Relaxed structures from a DFT study of gaseous Rh(chd); name: (1,3-cyclohexadiene)rhodium

They can include metastable forms and fragments. An ion may have rearranged or come apart. Learned potentials proposed many of the starting structures.

The neutral form of Rh(chd) (6 C, 8 H and 1 Rh atoms, doublet), relaxed in ωB97X-D3(BJ):
15
pbc="F F F"
Rh -1.737 -0.797 0.477
C 0.952 -0.771 -0.708
C 0.252 0.475 -1.306
C -0.856 1.018 -0.417
C -0.751 0.973 0.985
C -0.058 -0.169 1.563
C 0.436 -1.139 0.673
H 2.043 -0.6 -0.65
H 0.824 -1.64 -1.375
H 0.993 1.277 -1.478
H -0.168 0.239 -2.297
H -1.47 1.813 -0.853
H -1.261 1.692 1.633
H -0.045 -0.315 2.647
H 0.848 -2.058 1.105

The cation of Rh(chd) (6 C, 8 H and 1 Rh atoms, charge +1, singlet), relaxed in ωB97X-D3(BJ):
15
pbc="F F F"
Rh -1.679 -0.752 0.474
C 0.981 -0.746 -0.713
C 0.265 0.474 -1.316
C -0.848 0.944 -0.405
C -0.695 0.995 1.015
C -0.029 -0.138 1.576
C 0.366 -1.122 0.618
H 2.057 -0.564 -0.554
H 0.918 -1.612 -1.388
H 0.952 1.321 -1.483
H -0.162 0.233 -2.301
H -1.571 1.645 -0.843
H -1.193 1.735 1.649
H 0.003 -0.302 2.657
H 0.634 -2.11 1.015

The anion of Rh(chd) (6 C, 8 H and 1 Rh atoms, charge -1, triplet), relaxed in ωB97X-D3(BJ):
15
pbc="F F F"
Rh -1.743 -0.815 0.435
C 0.975 -0.752 -0.692
C 0.25 0.472 -1.308
C -0.876 0.987 -0.421
C -0.735 0.977 0.993
C -0.061 -0.161 1.566
C 0.391 -1.155 0.656
H 2.057 -0.53 -0.582
H 0.906 -1.616 -1.375
H 0.983 1.285 -1.495
H -0.172 0.207 -2.291
H -1.489 1.784 -0.86
H -1.24 1.706 1.637
H -0.044 -0.308 2.651
H 0.798 -2.08 1.084
